Relaxed structures: Pm-3m YZn(111) on P63/mmc Hf(0001)

3 cells of YZn(111) on 7 of Hf(0001), with [11-2] along [5-4-10]; the film is strained by −3.2% and −3.2% in the plane and +2.7% along its normal. The learned potential PET-MAD placed the film on the substrate, for up to three pairs of terminations. DFT then relaxed up to 6 Å on each side of the interface, with the rest of the substrate held and the rest of the film rigid, and the same atoms of each slab alone.

The interface (35 Hf, 18 Y and 18 Zn atoms), relaxed in r2SCAN+rVV10:
71
Lattice="-1.5914 8.269 0 -6.3655 -5.5126 0 0 0 38.4" pbc="T T F"
Hf -6.369 -1.838 7.438
Hf -3.186 -1.838 7.438
Hf -4.778 0.919 7.438
Hf -1.595 0.919 7.438
Hf -6.369 3.675 7.438
Hf -3.186 3.675 7.438
Hf -1.595 6.431 7.438
Hf -6.366 -3.676 9.859
Hf -4.775 -0.92 9.859
Hf -1.592 -0.92 9.859
Hf -6.366 1.836 9.859
Hf -3.183 1.836 9.859
Hf -4.775 4.593 9.859
Hf -1.592 4.593 9.859
Hf -6.365 -1.837 12.422
Hf -3.183 -1.837 12.422
Hf -4.774 0.919 12.422
Hf -1.591 0.919 12.422
Hf -6.365 3.675 12.422
Hf -3.183 3.675 12.422
Hf -1.591 6.431 12.422
Hf -1.55 -0.918 14.896
Hf -4.799 4.625 14.905
Hf -1.605 4.557 14.899
Hf -6.362 -3.671 14.967
Hf -4.794 -0.856 15.001
Hf -6.311 1.835 15.012
Hf -3.222 1.798 14.985
Hf -3.129 -1.811 17.327
Hf -3.237 3.699 17.322
Hf -1.607 6.348 17.324
Hf -6.407 -1.83 17.381
Hf -1.588 0.873 17.372
Hf -6.346 3.695 17.386
Hf -4.789 0.907 17.903
Zn -4.725 -1.67 19.604
Zn -7.052 2.142 19.606
Zn -2.586 2.245 19.602
Zn -6.376 -3.694 20.104
Y -2.051 -0.584 20.283
Y -4.861 4.025 20.281
Y -1.075 4.786 20.281
Zn -4.794 0.892 21.148
Zn -3.181 5.5 22.169
Y -4.549 -1.89 22.546
Y -7.317 2.097 22.53
Y -2.491 2.52 22.544
Zn -7.096 -0.767 23.592
Zn -2.181 -0.238 23.581
Zn -5.112 3.737 23.596
Y -4.788 0.903 24.633
Y -6.379 -3.693 24.772
Y -3.202 5.495 24.911
Zn -4.261 -1.855 25.728
Zn -7.444 1.82 25.728
Zn -2.67 2.739 25.728
Y -6.911 -0.938 26.74
Y -2.137 -0.019 26.74
Y -5.319 3.656 26.74
Zn -6.377 -3.691 27.856
Zn -4.786 0.903 27.856
Zn -3.195 5.497 27.856
Y -4.26 -1.859 28.89
Y -7.443 1.816 28.89
Y -2.669 2.735 28.89
Zn -6.912 -0.941 29.929
Zn -2.138 -0.022 29.929
Zn -5.321 3.653 29.929
Y -6.387 -3.697 30.927
Y -4.795 0.897 30.927
Y -3.204 5.491 30.927

The strained slab of Pm-3m YZn(111) alone (18 Y and 18 Zn atoms), relaxed in r2SCAN+rVV10:
36
Lattice="-1.5914 8.269 0 -6.3655 -5.5126 0 0 0 25.6" pbc="T T F"
Zn -4.641 -2.219 7.182
Zn -7.564 2.35 7.175
Zn -2.151 2.596 7.197
Y -4.903 3.474 7.838
Y -6.953 -0.491 7.858
Y -2.49 -0.268 7.862
Zn -6.379 -3.686 8.317
Zn -3.207 5.489 9.167
Zn -4.792 0.919 9.289
Y -4.441 -2.029 9.993
Y -7.518 2.077 9.99
Y -2.394 2.672 10.005
Zn -5.153 3.581 11.026
Zn -6.921 -0.736 11.05
Zn -2.295 -0.12 11.058
Y -6.367 -3.69 12.243
Y -4.787 0.924 12.232
Y -3.205 5.488 12.184
Zn -4.26 -1.848 13.175
Zn -7.443 1.827 13.175
Zn -2.669 2.745 13.175
Y -6.91 -0.931 14.187
Y -2.136 -0.012 14.187
Y -5.318 3.663 14.187
Zn -6.376 -3.685 15.303
Zn -4.785 0.909 15.303
Zn -3.194 5.503 15.303
Y -4.259 -1.853 16.338
Y -7.442 1.822 16.338
Y -2.668 2.741 16.338
Zn -6.912 -0.934 17.376
Zn -2.137 -0.015 17.376
Zn -5.32 3.66 17.376
Y -6.386 -3.69 18.375
Y -4.794 0.904 18.375
Y -3.203 5.498 18.375

The interface (35 Hf, 18 Y and 18 Zn atoms), relaxed in r2SCAN+rVV10:
71
Lattice="-1.5914 8.269 0 -6.3655 -5.5126 0 0 0 38.4" pbc="T T F"
Hf -6.369 -1.838 7.471
Hf -3.186 -1.838 7.471
Hf -4.778 0.919 7.471
Hf -1.595 0.919 7.471
Hf -6.369 3.675 7.471
Hf -3.186 3.675 7.471
Hf -1.595 6.431 7.471
Hf -6.366 -3.676 9.892
Hf -4.775 -0.92 9.892
Hf -1.592 -0.92 9.892
Hf -6.366 1.836 9.892
Hf -3.183 1.836 9.892
Hf -4.775 4.593 9.892
Hf -1.592 4.593 9.892
Hf -6.365 -1.837 12.454
Hf -3.183 -1.837 12.454
Hf -4.774 0.919 12.454
Hf -1.591 0.919 12.454
Hf -6.365 3.675 12.454
Hf -3.183 3.675 12.454
Hf -1.591 6.431 12.454
Hf -6.327 -3.698 14.942
Hf -3.22 1.839 14.94
Hf -1.581 4.614 14.945
Hf -1.567 -1.037 14.953
Hf -4.691 -0.841 14.977
Hf -4.867 4.622 14.957
Hf -6.357 1.838 15.113
Hf -6.343 -1.824 17.226
Hf -1.591 0.851 17.195
Hf -3.22 3.687 17.234
Hf -3.181 -1.836 17.572
Hf -4.699 1.036 17.687
Hf -6.506 3.669 17.671
Hf -1.53 6.32 17.654
Zn -1.602 2.755 19.472
Y -5.575 -1.093 19.943
Y -1.266 -0.13 19.934
Y -4.242 4.023 19.942
Zn -6.329 1.83 20.028
Zn -3.169 -1.8 21.308
Y -3.754 1.161 21.676
Y -5.462 -3.825 21.755
Y -1.897 5.444 21.761
Zn -5.659 -0.956 22.962
Zn -1.161 -0.108 22.952
Zn -4.235 3.819 22.963
Y -6.358 1.845 23.857
Y -1.579 2.752 23.857
Y -3.169 -1.841 24.077
Zn -5.297 -3.69 24.903
Zn -3.707 0.929 24.869
Zn -2.096 5.503 24.89
Y -5.821 -0.922 26.02
Y -1.047 -0.003 26.02
Y -4.229 3.672 26.02
Zn -3.169 -1.842 27.076
Zn -6.352 1.833 27.076
Zn -1.578 2.752 27.076
Y -5.288 -3.678 28.101
Y -3.697 0.916 28.101
Y -2.105 5.509 28.101
Zn -5.817 -0.922 29.269
Zn -1.043 -0.003 29.269
Zn -4.226 3.672 29.269
Y -3.167 -1.842 30.29
Y -6.349 1.833 30.29
Y -1.575 2.752 30.29
Zn -5.29 -3.679 30.885
Zn -3.698 0.915 30.885
Zn -2.107 5.509 30.885

The strained slab of Pm-3m YZn(111) alone (18 Y and 18 Zn atoms), relaxed in r2SCAN+rVV10:
36
Lattice="-1.5914 8.269 0 -6.3655 -5.5126 0 0 0 25.6" pbc="T T F"
Y -5.793 -0.928 7.3
Y -1.023 -0.007 7.301
Y -4.203 3.672 7.3
Zn -3.119 -1.852 8.33
Zn -6.301 1.822 8.319
Zn -1.528 2.742 8.324
Y -5.287 -3.677 9.382
Y -3.696 0.923 9.381
Y -2.101 5.515 9.382
Zn -5.822 -0.916 10.369
Zn -1.053 0.003 10.371
Zn -4.232 3.681 10.37
Y -3.177 -1.832 11.483
Y -6.36 1.843 11.481
Y -1.585 2.763 11.482
Zn -5.279 -3.676 12.473
Zn -3.687 0.918 12.472
Zn -2.097 5.512 12.473
Y -5.818 -0.916 13.499
Y -1.044 0.003 13.499
Y -4.227 3.678 13.499
Zn -3.167 -1.836 14.555
Zn -6.349 1.839 14.555
Zn -1.575 2.757 14.555
Y -5.285 -3.673 15.58
Y -3.694 0.921 15.58
Y -2.103 5.515 15.58
Zn -5.814 -0.916 16.748
Zn -1.04 0.002 16.748
Zn -4.223 3.677 16.748
Y -3.164 -1.837 17.768
Y -6.346 1.838 17.768
Y -1.572 2.757 17.768
Zn -5.287 -3.674 18.364
Zn -3.695 0.92 18.364
Zn -2.104 5.514 18.364
